Relaxed structures: Fm-3m Ag(110) on Cmcm InVO4(001)

4 cells of Ag(110) on 2 of InVO4(001), with [1-12] along [110]; the film is strained by +3.4% and −0.4% in the plane and −1.2% along its normal. The learned potential PET-MAD placed the film on the substrate, for up to three pairs of terminations. DFT then relaxed up to 6 Å on each side of the interface, with the rest of the substrate held and the rest of the film rigid, and the same atoms of each slab alone.

The interface (32 Ag, 12 In, 48 O and 12 V atoms), relaxed in r2SCAN+rVV10:
104
Lattice="-1.8725 4.7537 0 -8.346 -4.7537 0 0 0 44.8" pbc="T T F"
O -8.134 0.959 6.753
O -1.652 1.271 6.93
In -8.171 -4.292 7.188
V -5.916 -3.014 8.349
O -5.584 -1.381 8.385
V -2.454 1.816 8.396
O -2.261 3.628 8.421
O -4.029 1.294 8.501
O -7.527 -3.289 8.999
O -6.758 0.972 9.39
O -1.744 1.192 9.754
In -5.029 -0.009 9.95
In -0.038 0.014 10.287
O -3.343 -1.169 10.431
O -8.501 -1.135 10.497
O -6.041 -1.007 11.747
V -7.67 -1.688 11.817
O -4.535 1.255 11.751
V -4.485 3.012 11.806
O -2.833 3.674 11.841
O -7.726 -3.468 11.883
O -8.471 -1.19 13.182
O -3.362 -1.19 13.182
In -5.109 0 13.466
In 0 0 13.466
O -6.856 1.19 13.749
O -1.747 1.19 13.749
O -7.407 -3.7 15.121
V -5.767 -3.031 15.121
O -5.745 -1.26 15.121
O -4.17 1.054 15.121
V -2.53 1.723 15.121
O -2.509 3.494 15.121
O -6.856 1.19 16.492
O -1.747 1.19 16.492
In -5.109 0 16.776
In 0 0 16.776
O -8.471 -1.19 17.06
O -3.362 -1.19 17.06
O -7.71 -3.494 18.431
V -7.688 -1.723 18.431
O -6.048 -1.054 18.431
O -4.473 1.26 18.431
V -4.452 3.031 18.431
O -2.812 3.7 18.431
O -8.471 -1.19 19.803
O -3.362 -1.19 19.803
In -5.109 0 20.086
In 0 0 20.086
O -6.856 1.19 20.37
O -1.747 1.19 20.37
O -7.401 -3.711 21.734
V -5.778 -3.033 21.727
O -5.766 -1.259 21.72
O -4.165 1.06 21.737
V -2.512 1.722 21.745
O -2.477 3.487 21.752
O -6.868 1.206 23.103
O -1.725 1.169 23.099
In -5.143 0.008 23.343
In -10.186 -0.002 23.445
O -8.481 -1.205 23.747
O -3.381 -1.147 23.674
O -7.573 -3.459 24.948
O -2.861 3.583 24.928
O -6.008 -1.055 25.03
O -4.514 1.288 25.015
V -4.439 3.062 25
V -7.659 -1.787 25.07
O -3.332 -1.106 26.494
O -8.349 -1.347 26.575
In -5.164 0.042 26.621
Ag -7.586 -0.014 28.22
Ag -9.167 -2.507 28.251
Ag -2.307 -0.132 28.304
Ag -5.887 2.215 28.308
Ag -4.982 -0.13 29.545
Ag -6.602 -2.458 29.629
Ag -10.069 -0.086 29.624
Ag -3.315 2.24 29.629
Ag -9.147 -2.47 31.042
Ag -7.54 -0.082 31.04
Ag -2.423 -0.112 31.049
Ag -5.912 2.302 31.066
Ag -4.985 -0.079 32.429
Ag -6.598 -2.46 32.475
Ag -10.092 -0.092 32.478
Ag -3.358 2.278 32.478
Ag -9.151 -2.465 33.874
Ag -7.533 -0.088 33.874
Ag -2.424 -0.088 33.874
Ag -5.915 2.289 33.874
Ag -6.593 -2.459 35.267
Ag -10.084 -0.082 35.267
Ag -4.975 -0.082 35.267
Ag -3.356 2.295 35.267
Ag -9.15 -2.461 36.766
Ag -7.531 -0.084 36.766
Ag -2.422 -0.084 36.766
Ag -5.913 2.293 36.766
Ag -6.597 -2.461 38.036
Ag -10.087 -0.084 38.036
Ag -4.978 -0.084 38.036
Ag -3.36 2.293 38.036

The slab of Cmcm InVO4(001) alone (12 In, 48 O and 12 V atoms), relaxed in r2SCAN+rVV10:
72
Lattice="-1.8725 4.7537 0 -8.346 -4.7537 0 0 0 33.6" pbc="T T F"
O -8.134 0.959 6.774
O -1.652 1.271 6.95
In -8.171 -4.292 7.209
V -5.916 -3.014 8.37
O -5.584 -1.381 8.405
V -2.454 1.816 8.417
O -2.261 3.628 8.442
O -4.029 1.294 8.522
O -7.527 -3.289 9.02
O -6.758 0.972 9.411
O -1.744 1.192 9.775
In -5.029 -0.009 9.971
In -0.038 0.014 10.308
O -3.343 -1.169 10.452
O -8.501 -1.135 10.518
V -7.67 -1.688 11.838
O -6.041 -1.007 11.768
O -4.535 1.255 11.771
V -4.485 3.012 11.826
O -7.726 -3.468 11.904
O -2.833 3.674 11.862
O -8.471 -1.19 13.203
O -3.362 -1.19 13.203
In -5.109 0 13.486
In 0 0 13.486
O -6.856 1.19 13.77
O -1.747 1.19 13.77
O -7.407 -3.7 15.142
V -5.767 -3.031 15.142
O -5.745 -1.26 15.142
O -4.17 1.054 15.142
V -2.53 1.723 15.142
O -2.509 3.494 15.142
O -6.856 1.19 16.513
O -1.747 1.19 16.513
In -5.109 0 16.797
In 0 0 16.797
O -8.471 -1.19 17.081
O -3.362 -1.19 17.081
O -7.71 -3.494 18.452
V -7.688 -1.723 18.452
O -6.048 -1.054 18.452
O -4.473 1.26 18.452
V -4.452 3.031 18.452
O -2.812 3.7 18.452
O -8.471 -1.19 19.823
O -3.362 -1.19 19.823
In -5.109 0 20.107
In 0 0 20.107
O -6.856 1.19 20.391
O -1.747 1.19 20.391
O -5.737 -1.287 21.693
O -4.153 1.084 21.73
O -7.413 -3.742 21.819
V -5.782 -3.065 21.758
V -2.504 1.743 21.764
O -2.462 3.5 21.81
O -6.822 1.137 23.08
O -1.77 1.176 23.142
In -5.07 -0.021 23.286
In -0.081 0.009 23.595
O -3.356 -1.201 23.804
O -8.562 -0.963 24.165
O -5.922 -1.468 24.591
O -4.713 1.128 25.142
O -2.93 3.453 25.053
O -7.894 -3.364 25.175
V -7.543 -1.736 25.216
V -4.51 2.939 25.159
In -5.286 -0.447 26.396
O -3.445 -1.245 26.608
O -7.2 -0.976 26.818

The strained slab of Fm-3m Ag(110) alone (32 Ag atoms), relaxed in r2SCAN+rVV10:
32
Lattice="-1.8725 4.7537 0 -8.346 -4.7537 0 0 0 23.04" pbc="T T F"
Ag -9.146 -2.467 6.641
Ag -7.528 -0.09 6.641
Ag -2.419 -0.09 6.641
Ag -5.912 2.288 6.641
Ag -6.591 -2.469 7.912
Ag -10.082 -0.092 7.908
Ag -4.973 -0.09 7.909
Ag -3.355 2.284 7.908
Ag -9.147 -2.471 9.415
Ag -7.526 -0.093 9.416
Ag -2.416 -0.095 9.416
Ag -5.907 2.281 9.416
Ag -6.59 -2.471 10.801
Ag -10.079 -0.094 10.8
Ag -4.97 -0.096 10.8
Ag -3.353 2.282 10.8
Ag -9.143 -2.47 12.238
Ag -7.524 -0.093 12.238
Ag -2.415 -0.093 12.238
Ag -5.906 2.284 12.238
Ag -6.585 -2.464 13.631
Ag -10.076 -0.087 13.631
Ag -4.966 -0.088 13.631
Ag -3.348 2.289 13.631
Ag -9.141 -2.466 15.129
Ag -7.523 -0.089 15.129
Ag -2.414 -0.089 15.129
Ag -5.904 2.287 15.129
Ag -6.588 -2.466 16.399
Ag -10.079 -0.089 16.399
Ag -4.97 -0.089 16.399
Ag -3.351 2.288 16.399
